Relaxed surfaces of MgV3O8 (P21/c)

Miller indices refer to the conventional cell with roughly a = 7.8 Å, b = 8.7 Å, c = 10.6 Å, beta = 119.9°. A slab's termination, or an adsorbate's site, needn't be the most stable one. Unless it was free, the lattice is the bulk crystal's, which may come from another functional.

A (100) slab with OH added as an adsorbate (HMg8O65V24, net moment 7 μB), relaxed in r2SCAN+U with the first 28 atoms held:
98
Lattice="8.5465 0 0 0 10.3536 0 0 0 26.5771" pbc="T T F"
O 2.997 1.885 6.077
O 1.272 7.062 6.079
O 8.48 4.515 6.41
O 5.696 4.602 6.443
O 4.336 9.692 6.412
O 7.118 9.779 6.443
O 5.733 1.914 6.526
O 2.957 4.708 6.497
O 7.082 7.091 6.52
O 1.311 9.886 6.497
O 8.494 1.955 6.717
O 4.32 7.132 6.715
V 4.267 1.091 6.767
Mg 1.598 3.235 6.776
V 0 6.268 6.765
Mg 2.671 8.413 6.776
V 8.475 0.219 7.043
V 7.018 3.29 7.017
V 4.34 5.396 7.043
V 5.797 8.466 7.017
O 3.911 1.148 8.474
O 0.349 6.324 8.473
O 6.97 3.438 8.622
O 5.848 8.611 8.621
O 1.673 3.337 8.838
O 4.341 5.131 8.816
O 2.598 8.516 8.837
O 8.473 10.304 8.816
V 4.168 1.111 10.214
V 0.093 6.286 10.215
V 0.04 0.239 10.521
O 5.581 1.874 10.539
V 1.532 3.299 10.463
V 4.23 5.427 10.522
O 7.217 7.038 10.524
V 2.72 8.492 10.464
O 0.047 1.979 10.729
Mg 6.967 3.315 10.72
O 0.051 4.599 10.707
O 4.214 7.164 10.736
Mg 5.851 8.495 10.709
O 4.218 9.782 10.716
O 2.867 1.954 10.869
O 1.393 7.143 10.857
O 2.816 4.675 11.139
O 1.45 9.855 11.132
O 5.563 4.727 11.243
O 7.252 9.889 11.229
O 1.292 3.16 12.821
O 7.076 3.22 12.913
O 2.954 8.391 12.863
O 5.759 8.437 12.922
O 5.77 0.703 13.149
O 7.128 5.946 13.173
O 4.311 3.293 13.316
O 4.285 5.93 13.323
O 8.454 0.709 13.406
Mg 2.656 4.591 13.362
O 8.411 8.522 13.38
V 8.495 2.479 13.545
O 1.288 6.061 13.548
V 4.291 7.66 13.535
V 5.792 4.616 13.573
Mg 1.584 9.749 13.649
V 6.965 9.777 13.568
O 3.034 0.849 13.682
V 4.449 1.643 13.849
V 8.405 6.797 13.866
O 0.025 2.83 15.209
O 5.902 4.6 15.191
O 4.231 7.94 15.205
O 6.773 9.711 15.161
O 2.641 4.417 15.429
O 4.917 1.714 15.498
O 8.088 6.728 15.564
O 1.514 9.558 15.622
V 8.525 2.499 17.004
V 2.671 4.576 17.04
V 4.197 7.633 17.011
O 8.433 0.785 17.237
O 2.874 0.9 17.158
V 4.325 1.666 17.204
Mg 5.795 4.655 17.288
O 4.159 5.897 17.319
V 8.462 6.772 17.301
V 1.438 9.795 17.311
Mg 6.88 9.807 17.372
O 7.124 3.178 17.515
O 1.4 5.968 17.51
O 1.343 3.268 17.629
O 4.15 3.388 17.643
O 5.584 8.31 17.566
O 2.879 8.412 17.593
O 8.46 8.481 17.662
O 5.476 0.778 17.991
O 7.204 5.951 17.977
O 1.545 10.123 19.118
H 2.35 10.196 19.635

A (100) slab with OH added as an adsorbate (HMg8O65V24, net moment 7 μB), relaxed in r2SCAN+U with the first 28 atoms held:
98
Lattice="8.5465 0 0 0 10.3536 0 0 0 26.5771" pbc="T T F"
O 2.997 1.885 6.077
O 1.272 7.062 6.079
O 8.48 4.515 6.41
O 5.696 4.602 6.443
O 4.336 9.692 6.412
O 7.118 9.779 6.443
O 5.733 1.914 6.526
O 2.957 4.708 6.497
O 7.082 7.091 6.52
O 1.311 9.886 6.497
O 8.494 1.955 6.717
O 4.32 7.132 6.715
V 4.267 1.091 6.767
Mg 1.598 3.235 6.776
V 0 6.268 6.765
Mg 2.671 8.413 6.776
V 8.475 0.219 7.043
V 7.018 3.29 7.017
V 4.34 5.396 7.043
V 5.797 8.466 7.017
O 3.911 1.148 8.474
O 0.349 6.324 8.473
O 6.97 3.438 8.622
O 5.848 8.611 8.621
O 1.673 3.337 8.838
O 4.341 5.131 8.816
O 2.598 8.516 8.837
O 8.473 10.304 8.816
V 4.183 1.113 10.213
V 0.092 6.293 10.214
V 0.038 0.24 10.524
O 5.607 1.868 10.51
V 1.542 3.304 10.464
V 4.245 5.434 10.517
O 7.216 7.045 10.52
V 2.724 8.496 10.461
O 0.055 1.976 10.721
Mg 6.973 3.32 10.715
O 0.056 4.606 10.7
O 4.21 7.167 10.725
Mg 5.849 8.5 10.721
O 4.221 9.781 10.705
O 2.889 1.967 10.867
O 1.389 7.152 10.861
O 2.832 4.684 11.134
O 1.457 9.87 11.129
O 5.58 4.745 11.248
O 7.265 9.884 11.279
O 1.319 3.183 12.777
O 7.104 3.244 12.895
O 2.957 8.395 12.862
O 5.71 8.4 12.916
O 5.672 0.759 13.146
O 7.173 5.967 13.184
O 4.344 3.323 13.327
Mg 2.703 4.581 13.33
O 4.312 5.944 13.338
O 8.507 0.765 13.406
O 8.532 8.496 13.414
V 8.528 2.509 13.521
V 4.292 7.672 13.543
V 5.822 4.624 13.564
O 1.343 6.037 13.565
Mg 1.595 9.799 13.584
V 7.012 9.782 13.572
O 2.984 0.884 13.72
V 4.433 1.649 13.858
V 8.468 6.799 13.858
O 0.081 2.905 15.193
O 5.947 4.612 15.19
O 6.821 9.712 15.189
O 4.188 7.939 15.271
O 2.708 4.414 15.441
O 4.919 1.712 15.545
O 8.163 6.724 15.596
O 1.564 9.647 15.686
V 0.046 2.512 16.949
V 2.734 4.548 17.045
V 4.229 7.633 17.01
O 2.93 0.805 17.227
O 8.531 0.804 17.152
V 4.385 1.642 17.217
Mg 6.969 9.829 17.231
Mg 5.876 4.638 17.252
O 4.235 5.925 17.325
V 8.532 6.759 17.294
V 1.592 9.705 17.35
O 7.205 3.178 17.521
O 1.459 5.943 17.524
O 5.609 8.315 17.536
O 1.43 3.235 17.624
O 4.22 3.371 17.656
O 2.846 8.436 17.676
O 0.069 8.51 17.657
O 5.571 0.778 17.968
O 7.262 5.975 17.986
O 1.46 10.292 19.082
H 1.514 0.863 19.34

A (100) slab with OH added as an adsorbate (HMg8O65V24, net moment 7 μB), relaxed in r2SCAN+U with the first 28 atoms held:
98
Lattice="8.5465 0 0 0 10.3536 0 0 0 26.5771" pbc="T T F"
O 2.997 1.885 6.077
O 1.272 7.062 6.079
O 8.48 4.515 6.41
O 5.696 4.602 6.443
O 4.336 9.692 6.412
O 7.118 9.779 6.443
O 5.733 1.914 6.526
O 2.957 4.708 6.497
O 7.082 7.091 6.52
O 1.311 9.886 6.497
O 8.494 1.955 6.717
O 4.32 7.132 6.715
V 4.267 1.091 6.767
Mg 1.598 3.235 6.776
V 0 6.268 6.765
Mg 2.671 8.413 6.776
V 8.475 0.219 7.043
V 7.018 3.29 7.017
V 4.34 5.396 7.043
V 5.797 8.466 7.017
O 3.911 1.148 8.474
O 0.349 6.324 8.473
O 6.97 3.438 8.622
O 5.848 8.611 8.621
O 1.673 3.337 8.838
O 4.341 5.131 8.816
O 2.598 8.516 8.837
O 8.473 10.304 8.816
V 4.18 1.116 10.214
V 0.092 6.29 10.213
V 0.037 0.243 10.523
O 5.602 1.872 10.514
V 1.539 3.3 10.461
V 4.246 5.431 10.518
O 7.218 7.044 10.524
V 2.724 8.498 10.463
O 0.056 1.982 10.727
Mg 6.975 3.318 10.72
O 0.057 4.603 10.708
O 4.214 7.162 10.722
Mg 5.853 8.503 10.723
O 4.222 9.784 10.7
O 2.884 1.967 10.873
O 1.39 7.149 10.853
O 2.828 4.68 11.133
O 1.454 9.869 11.115
O 5.578 4.736 11.252
O 7.263 9.893 11.277
O 1.307 3.177 12.822
O 2.951 8.397 12.834
O 7.1 3.238 12.924
O 5.71 8.41 12.902
O 5.662 0.766 13.151
O 7.153 5.969 13.199
O 4.317 3.334 13.349
Mg 2.695 4.599 13.291
O 4.301 5.937 13.335
O 8.503 0.762 13.407
O 8.505 8.487 13.402
V 8.517 2.495 13.549
O 1.331 6.039 13.524
V 4.287 7.678 13.528
V 5.802 4.629 13.572
Mg 1.599 9.765 13.634
V 6.997 9.781 13.581
O 2.977 0.882 13.731
V 4.42 1.651 13.863
V 8.462 6.798 13.85
O 5.93 4.618 15.199
O 4.203 7.958 15.227
O 6.813 9.734 15.199
O 0.07 2.852 15.253
O 4.916 1.738 15.55
O 2.612 4.487 15.504
O 8.217 6.683 15.601
O 1.522 9.59 15.646
V 0.028 2.521 16.997
V 4.205 7.655 16.998
V 2.667 4.601 17.1
O 2.896 0.905 17.211
V 4.348 1.686 17.211
Mg 5.829 4.687 17.24
O 8.463 0.837 17.252
O 4.163 5.9 17.32
V 8.525 6.788 17.298
V 1.491 9.813 17.321
Mg 6.883 9.828 17.269
O 7.199 3.221 17.53
O 1.465 3.321 17.617
O 4.134 3.453 17.638
O 1.526 5.934 17.568
O 5.59 8.324 17.565
O 2.884 8.419 17.618
O 8.475 8.471 17.651
O 5.512 0.819 18
O 7.265 5.977 17.966
O 1.493 10.108 19.147
H 2.249 10.124 19.737

A (100) slab with O added as an adsorbate (Mg8O65V24, net moment 6 μB), relaxed in r2SCAN+U with the first 28 atoms held:
97
Lattice="8.5465 0 0 0 10.3536 0 0 0 26.5771" pbc="T T F"
O 2.997 1.885 6.077
O 1.272 7.062 6.079
O 8.48 4.515 6.41
O 5.696 4.602 6.443
O 4.336 9.692 6.412
O 7.118 9.779 6.443
O 5.733 1.914 6.526
O 2.957 4.708 6.497
O 7.082 7.091 6.52
O 1.311 9.886 6.497
O 8.494 1.955 6.717
O 4.32 7.132 6.715
V 4.267 1.091 6.767
Mg 1.598 3.235 6.776
V 0 6.268 6.765
Mg 2.671 8.413 6.776
V 8.475 0.219 7.043
V 7.018 3.29 7.017
V 4.34 5.396 7.043
V 5.797 8.466 7.017
O 3.911 1.148 8.474
O 0.349 6.324 8.473
O 6.97 3.438 8.622
O 5.848 8.611 8.621
O 1.673 3.337 8.838
O 4.341 5.131 8.816
O 2.598 8.516 8.837
O 8.473 10.304 8.816
V 4.175 1.122 10.214
V 0.078 6.284 10.213
V 0.022 0.268 10.514
O 5.602 1.87 10.514
V 1.544 3.324 10.459
V 4.226 5.409 10.529
O 7.197 7.029 10.516
V 2.723 8.48 10.465
O 0.062 1.997 10.733
O 0.046 4.601 10.72
O 4.21 7.146 10.74
Mg 5.844 8.496 10.696
O 4.213 9.785 10.687
Mg 6.96 3.329 10.751
O 2.881 1.988 10.864
O 1.366 7.148 10.861
O 2.801 4.698 11.108
O 1.433 9.869 11.125
O 5.525 4.699 11.322
O 7.243 9.92 11.255
O 2.918 8.35 12.711
O 5.715 8.418 12.833
O 1.307 3.238 12.96
O 7.103 3.228 12.953
O 5.639 0.797 13.168
O 7.143 5.939 13.21
Mg 1.547 9.763 13.301
O 8.5 0.777 13.36
O 8.477 8.484 13.362
O 2.914 0.838 13.484
O 4.265 3.294 13.546
O 4.295 5.969 13.515
V 4.277 7.72 13.458
V 6.99 9.812 13.537
V 8.513 2.507 13.615
V 5.792 4.586 13.638
Mg 2.673 4.606 13.782
O 1.277 6.065 13.813
V 4.325 1.565 13.885
V 8.372 6.826 13.921
O 4.167 8.395 15.049
O 6.008 4.479 15.239
O 6.863 9.786 15.161
O 0.044 2.776 15.345
O 1.492 9.684 15.495
O 4.557 1.21 15.598
O 7.859 6.885 15.629
O 2.641 4.494 15.832
O 4.523 6.251 16.641
V 4.236 7.837 16.743
V 8.466 2.47 17.096
V 1.518 9.668 17.103
Mg 6.895 9.898 17.227
V 4.226 1.391 17.306
Mg 5.554 4.619 17.306
V 8.17 6.885 17.33
O 8.477 0.762 17.351
V 2.253 4.627 17.448
O 2.63 8.344 17.449
O 5.546 8.496 17.468
O 2.6 0.613 17.636
O 4.283 3.013 17.552
O 7.087 3.18 17.58
O 1.04 5.973 17.577
O 8.498 8.623 17.701
O 1.254 3.186 17.931
O 6.941 6.08 18.041
O 5.506 0.715 18.08
O 3.413 5.048 18.497

A (100) slab with O added as an adsorbate (Mg8O65V24, net moment 6 μB), relaxed in r2SCAN+U with the first 28 atoms held:
97
Lattice="8.5465 0 0 0 10.3536 0 0 0 26.5771" pbc="T T F"
O 2.997 1.885 6.077
O 1.272 7.062 6.079
O 8.48 4.515 6.41
O 5.696 4.602 6.443
O 4.336 9.692 6.412
O 7.118 9.779 6.443
O 5.733 1.914 6.526
O 2.957 4.708 6.497
O 7.082 7.091 6.52
O 1.311 9.886 6.497
O 8.494 1.955 6.717
O 4.32 7.132 6.715
V 4.267 1.091 6.767
Mg 1.598 3.235 6.776
V 0 6.268 6.765
Mg 2.671 8.413 6.776
V 8.475 0.219 7.043
V 7.018 3.29 7.017
V 4.34 5.396 7.043
V 5.797 8.466 7.017
O 3.911 1.148 8.474
O 0.349 6.324 8.473
O 6.97 3.438 8.622
O 5.848 8.611 8.621
O 1.673 3.337 8.838
O 4.341 5.131 8.816
O 2.598 8.516 8.837
O 8.473 10.304 8.816
V 4.175 1.117 10.214
V 0.086 6.288 10.213
V 0.021 0.256 10.517
O 5.594 1.876 10.52
V 1.544 3.316 10.462
V 4.232 5.417 10.526
O 7.21 7.038 10.528
V 2.727 8.483 10.464
O 0.052 1.989 10.727
Mg 6.963 3.328 10.724
O 0.052 4.603 10.711
O 4.21 7.153 10.723
Mg 5.841 8.492 10.715
O 4.217 9.783 10.697
O 2.875 1.97 10.862
O 1.381 7.146 10.855
O 2.82 4.681 11.126
O 1.437 9.863 11.132
O 7.24 9.905 11.248
O 5.558 4.726 11.287
O 2.942 8.364 12.764
O 1.308 3.204 12.873
O 7.095 3.24 12.912
O 5.704 8.414 12.896
O 5.662 0.777 13.171
O 7.16 5.962 13.218
O 8.489 0.76 13.337
Mg 1.563 9.777 13.32
O 4.307 3.309 13.432
O 4.3 5.941 13.411
O 8.489 8.484 13.354
O 2.941 0.855 13.541
V 8.505 2.492 13.54
V 4.273 7.687 13.515
Mg 2.693 4.574 13.602
V 5.801 4.616 13.588
O 1.331 6.045 13.602
V 6.991 9.788 13.572
V 4.365 1.603 13.856
V 8.452 6.811 13.863
O 5.97 4.596 15.206
O 4.146 8.102 15.182
O 6.854 9.763 15.197
O 0.019 2.774 15.257
O 1.485 9.681 15.437
O 4.669 1.47 15.582
O 8.175 6.789 15.623
O 2.642 4.481 15.697
V 8.488 2.513 17.012
V 4.144 7.764 16.952
V 1.462 9.828 17.039
Mg 5.745 4.719 17.241
O 4.169 6.062 17.171
V 4.237 1.609 17.272
V 8.436 6.88 17.323
Mg 6.855 9.885 17.271
O 8.491 0.797 17.354
V 2.531 4.676 17.36
O 2.717 0.853 17.49
O 7.111 3.22 17.517
O 4.229 3.344 17.53
O 5.538 8.417 17.52
O 2.749 8.505 17.581
O 1.279 3.346 17.657
O 1.385 6.025 17.664
O 8.51 8.599 17.675
O 5.474 0.828 18.029
O 7.167 6.076 17.971
O 3.227 4.531 19.024

A (100) slab with O added as an adsorbate (Mg8O65V24, net moment 6 μB), relaxed in r2SCAN+U with the first 28 atoms held:
97
Lattice="8.5465 0 0 0 10.3536 0 0 0 26.5771" pbc="T T F"
O 2.997 1.885 6.077
O 1.272 7.062 6.079
O 8.48 4.515 6.41
O 5.696 4.602 6.443
O 4.336 9.692 6.412
O 7.118 9.779 6.443
O 5.733 1.914 6.526
O 2.957 4.708 6.497
O 7.082 7.091 6.52
O 1.311 9.886 6.497
O 8.494 1.955 6.717
O 4.32 7.132 6.715
V 4.267 1.091 6.767
Mg 1.598 3.235 6.776
V 0 6.268 6.765
Mg 2.671 8.413 6.776
V 8.475 0.219 7.043
V 7.018 3.29 7.017
V 4.34 5.396 7.043
V 5.797 8.466 7.017
O 3.911 1.148 8.474
O 0.349 6.324 8.473
O 6.97 3.438 8.622
O 5.848 8.611 8.621
O 1.673 3.337 8.838
O 4.341 5.131 8.816
O 2.598 8.516 8.837
O 8.473 10.304 8.816
V 4.173 1.122 10.215
V 0.078 6.286 10.213
V 0.021 0.267 10.515
O 5.6 1.871 10.516
V 1.544 3.324 10.46
V 4.224 5.412 10.527
O 7.197 7.032 10.515
V 2.721 8.481 10.465
O 0.062 1.996 10.728
Mg 6.961 3.327 10.745
O 0.046 4.601 10.718
O 4.209 7.148 10.735
Mg 5.842 8.498 10.696
O 4.21 9.786 10.69
O 2.879 1.986 10.866
O 1.367 7.146 10.863
O 2.8 4.701 11.112
O 1.43 9.865 11.129
O 5.527 4.702 11.314
O 7.236 9.925 11.253
O 2.92 8.349 12.718
O 5.713 8.419 12.834
O 1.302 3.24 12.946
O 7.102 3.219 12.934
O 5.623 0.797 13.179
O 7.142 5.927 13.197
Mg 1.54 9.753 13.308
O 8.495 0.772 13.355
O 8.463 8.481 13.355
O 2.898 0.838 13.508
O 4.252 3.3 13.486
O 4.3 5.976 13.509
V 4.278 7.726 13.471
V 6.981 9.816 13.538
V 8.511 2.504 13.604
V 5.787 4.576 13.611
Mg 2.67 4.616 13.756
O 1.265 6.066 13.845
V 4.309 1.584 13.874
V 8.354 6.826 13.923
O 4.178 8.407 15.063
O 5.998 4.429 15.211
O 6.851 9.789 15.162
O 0.047 2.769 15.333
O 1.486 9.624 15.484
O 4.542 1.335 15.606
O 7.787 6.907 15.613
O 2.719 4.475 15.803
O 4.616 6.24 16.594
V 4.267 7.809 16.743
V 8.466 2.446 17.084
V 1.526 9.605 17.092
Mg 6.893 9.889 17.224
O 8.479 0.74 17.335
V 4.189 1.42 17.314
Mg 5.572 4.577 17.273
V 8.169 6.847 17.302
V 2.296 4.579 17.415
O 2.638 8.291 17.433
O 1.018 5.898 17.451
O 5.549 8.491 17.502
O 2.607 0.573 17.613
O 4.196 3.046 17.646
O 7.075 3.141 17.568
O 8.515 8.59 17.692
O 1.258 3.154 17.915
O 5.483 0.733 18.049
O 6.954 6.039 18.033
O 3.377 5.167 18.466

A (100) slab with O added as an adsorbate (Mg8O65V24, net moment 6 μB), relaxed in r2SCAN+U with the first 28 atoms held:
97
Lattice="8.5465 0 0 0 10.3536 0 0 0 26.5771" pbc="T T F"
O 2.997 1.885 6.077
O 1.272 7.062 6.079
O 8.48 4.515 6.41
O 5.696 4.602 6.443
O 4.336 9.692 6.412
O 7.118 9.779 6.443
O 5.733 1.914 6.526
O 2.957 4.708 6.497
O 7.082 7.091 6.52
O 1.311 9.886 6.497
O 8.494 1.955 6.717
O 4.32 7.132 6.715
V 4.267 1.091 6.767
Mg 1.598 3.235 6.776
V 0 6.268 6.765
Mg 2.671 8.413 6.776
V 8.475 0.219 7.043
V 7.018 3.29 7.017
V 4.34 5.396 7.043
V 5.797 8.466 7.017
O 3.911 1.148 8.474
O 0.349 6.324 8.473
O 6.97 3.438 8.622
O 5.848 8.611 8.621
O 1.673 3.337 8.838
O 4.341 5.131 8.816
O 2.598 8.516 8.837
O 8.473 10.304 8.816
V 4.16 1.12 10.216
V 0.075 6.282 10.213
V 0.021 0.264 10.513
O 5.577 1.878 10.537
V 1.536 3.322 10.458
V 4.216 5.412 10.527
O 7.192 7.025 10.514
V 2.715 8.479 10.469
O 0.052 1.996 10.741
Mg 6.954 3.327 10.745
O 0.04 4.598 10.72
O 4.208 7.151 10.744
Mg 5.839 8.492 10.695
O 4.205 9.786 10.698
O 2.86 1.972 10.869
O 1.361 7.146 10.865
O 2.789 4.698 11.094
O 1.422 9.857 11.145
O 7.223 9.924 11.211
O 5.514 4.694 11.314
O 2.915 8.354 12.717
O 7.08 3.204 12.95
O 5.742 8.448 12.86
O 1.287 3.222 12.968
O 5.711 0.727 13.162
O 7.118 5.915 13.183
O 8.365 8.508 13.322
Mg 1.524 9.73 13.348
O 8.432 0.726 13.358
O 2.942 0.815 13.529
O 4.236 3.275 13.475
O 4.271 5.969 13.505
V 4.266 7.719 13.481
V 6.942 9.819 13.534
V 8.49 2.488 13.611
V 5.766 4.584 13.619
Mg 2.636 4.619 13.825
O 1.232 6.091 13.83
V 4.339 1.582 13.875
V 8.311 6.83 13.925
O 4.16 8.365 15.043
O 6.804 9.755 15.134
O 5.967 4.448 15.214
O 0.014 2.744 15.319
O 1.405 9.562 15.409
O 4.647 1.384 15.547
O 7.75 6.908 15.581
O 2.659 4.424 15.819
O 4.483 6.202 16.675
V 4.195 7.803 16.791
V 1.441 9.638 17.03
V 8.434 2.425 17.092
O 8.447 0.712 17.332
V 4.207 1.422 17.3
Mg 5.52 4.591 17.307
V 8.121 6.827 17.307
V 2.242 4.558 17.445
O 0.965 5.868 17.43
Mg 6.871 9.837 17.366
O 2.678 0.626 17.512
O 7.042 3.125 17.546
O 2.654 8.264 17.462
O 5.525 8.465 17.501
O 4.167 3.057 17.626
O 8.44 8.523 17.723
O 1.195 3.141 17.942
O 6.907 6.012 18.033
O 5.494 0.736 18.063
O 3.265 5.105 18.562

A (100) slab with O added as an adsorbate (Mg8O65V24, net moment 6 μB), relaxed in r2SCAN+U with the first 28 atoms held:
97
Lattice="8.5465 0 0 0 10.3536 0 0 0 26.5771" pbc="T T F"
O 2.997 1.885 6.077
O 1.272 7.062 6.079
O 8.48 4.515 6.41
O 5.696 4.602 6.443
O 4.336 9.692 6.412
O 7.118 9.779 6.443
O 5.733 1.914 6.526
O 2.957 4.708 6.497
O 7.082 7.091 6.52
O 1.311 9.886 6.497
O 8.494 1.955 6.717
O 4.32 7.132 6.715
V 4.267 1.091 6.767
Mg 1.598 3.235 6.776
V 0 6.268 6.765
Mg 2.671 8.413 6.776
V 8.475 0.219 7.043
V 7.018 3.29 7.017
V 4.34 5.396 7.043
V 5.797 8.466 7.017
O 3.911 1.148 8.474
O 0.349 6.324 8.473
O 6.97 3.438 8.622
O 5.848 8.611 8.621
O 1.673 3.337 8.838
O 4.341 5.131 8.816
O 2.598 8.516 8.837
O 8.473 10.304 8.816
V 4.173 1.122 10.215
V 0.078 6.286 10.213
V 0.022 0.267 10.514
O 5.602 1.869 10.512
V 1.544 3.325 10.459
V 4.224 5.412 10.526
O 7.196 7.03 10.511
V 2.722 8.48 10.465
O 0.062 1.996 10.731
Mg 6.959 3.329 10.742
O 0.045 4.601 10.716
O 4.208 7.149 10.737
Mg 5.842 8.497 10.698
O 4.21 9.786 10.689
O 2.881 1.986 10.868
O 1.364 7.148 10.868
O 2.798 4.704 11.098
O 1.433 9.868 11.128
O 5.525 4.699 11.317
O 7.239 9.921 11.253
O 2.921 8.352 12.724
O 5.713 8.416 12.839
O 1.306 3.245 12.941
O 7.102 3.221 12.939
O 5.626 0.795 13.168
O 7.148 5.93 13.18
O 8.502 0.775 13.349
Mg 1.548 9.761 13.305
O 8.471 8.485 13.352
O 2.906 0.844 13.537
O 4.26 3.304 13.498
O 4.292 5.969 13.508
V 4.278 7.719 13.472
V 6.984 9.817 13.532
V 8.517 2.506 13.596
V 5.789 4.584 13.608
Mg 2.667 4.607 13.799
V 4.325 1.586 13.886
O 1.257 6.064 13.892
V 8.347 6.832 13.922
O 4.18 8.368 15.074
O 6.002 4.471 15.211
O 6.86 9.799 15.156
O 0.057 2.771 15.326
O 1.502 9.629 15.491
O 4.6 1.339 15.609
O 7.729 6.936 15.595
O 2.716 4.409 15.829
O 4.515 6.215 16.685
V 4.256 7.808 16.769
V 8.465 2.442 17.07
V 1.534 9.648 17.098
Mg 6.905 9.878 17.219
O 8.495 0.735 17.333
V 4.237 1.415 17.321
Mg 5.58 4.579 17.267
V 8.131 6.883 17.279
V 2.216 4.616 17.412
O 1.017 5.98 17.382
O 7.069 3.125 17.539
O 2.661 8.346 17.478
O 5.594 8.443 17.469
O 2.611 0.62 17.587
O 4.302 3.017 17.689
O 8.511 8.601 17.692
O 1.217 3.189 17.927
O 6.959 6.027 18.031
O 5.495 0.669 18.066
O 3.287 5.076 18.52

A (100) slab with O2H added as an adsorbate (HMg8O66V24, net moment 7 μB), relaxed in r2SCAN+U with the first 28 atoms held:
99
Lattice="8.5465 0 0 0 10.3536 0 0 0 26.5771" pbc="T T F"
O 2.997 1.885 6.077
O 1.272 7.062 6.079
O 8.48 4.515 6.41
O 5.696 4.602 6.443
O 4.336 9.692 6.412
O 7.118 9.779 6.443
O 5.733 1.914 6.526
O 2.957 4.708 6.497
O 7.082 7.091 6.52
O 1.311 9.886 6.497
O 8.494 1.955 6.717
O 4.32 7.132 6.715
V 4.267 1.091 6.767
Mg 1.598 3.235 6.776
V 0 6.268 6.765
Mg 2.671 8.413 6.776
V 8.475 0.219 7.043
V 7.018 3.29 7.017
V 4.34 5.396 7.043
V 5.797 8.466 7.017
O 3.911 1.148 8.474
O 0.349 6.324 8.473
O 6.97 3.438 8.622
O 5.848 8.611 8.621
O 1.673 3.337 8.838
O 4.341 5.131 8.816
O 2.598 8.516 8.837
O 8.473 10.304 8.816
V 4.174 1.115 10.214
V 0.092 6.291 10.214
V 0.026 0.251 10.518
O 5.592 1.877 10.525
V 1.54 3.311 10.463
V 4.239 5.425 10.521
O 7.222 7.053 10.527
V 2.731 8.484 10.462
O 0.051 1.985 10.714
Mg 6.968 3.323 10.726
O 0.052 4.606 10.707
O 4.219 7.159 10.716
Mg 5.846 8.499 10.725
O 4.216 9.782 10.705
O 2.872 1.966 10.857
O 1.396 7.139 10.858
O 2.826 4.682 11.149
O 1.441 9.856 11.141
O 5.57 4.733 11.256
O 7.24 9.914 11.251
O 1.305 3.193 12.825
O 2.964 8.361 12.81
O 7.104 3.24 12.92
O 5.713 8.42 12.92
O 5.669 0.782 13.197
O 7.149 5.953 13.187
Mg 1.575 9.775 13.341
O 8.499 0.764 13.353
O 4.323 3.317 13.37
Mg 2.691 4.602 13.392
O 4.319 5.942 13.371
O 8.489 8.495 13.351
V 8.52 2.498 13.55
V 4.296 7.678 13.546
O 2.952 0.867 13.556
V 5.814 4.612 13.594
O 1.313 6.049 13.613
V 7.006 9.794 13.591
V 4.372 1.629 13.854
V 8.429 6.814 13.859
O 5.967 4.58 15.216
O 4.195 8.007 15.244
O 6.871 9.77 15.216
O 0.07 2.798 15.254
O 1.572 9.638 15.449
O 2.714 4.452 15.504
O 4.668 1.583 15.59
O 8.067 6.82 15.583
V 0.062 2.52 17.024
V 4.21 7.71 17.011
V 2.75 4.628 17.114
V 1.529 9.799 17.052
O 0.054 0.784 17.35
V 4.295 1.638 17.293
Mg 5.877 4.679 17.27
O 4.241 5.977 17.304
V 8.494 6.843 17.277
Mg 6.95 9.863 17.272
O 1.42 6.034 17.438
O 2.817 0.827 17.527
O 7.222 3.199 17.575
O 1.406 3.309 17.647
O 5.598 8.384 17.563
O 2.856 8.493 17.645
O 4.241 3.378 17.655
O 0.058 8.587 17.668
O 5.553 0.837 18.002
O 7.262 6.022 18.01
O 2.71 4.866 19.501
O 3.854 5.253 20.047
H 3.649 5.335 20.998
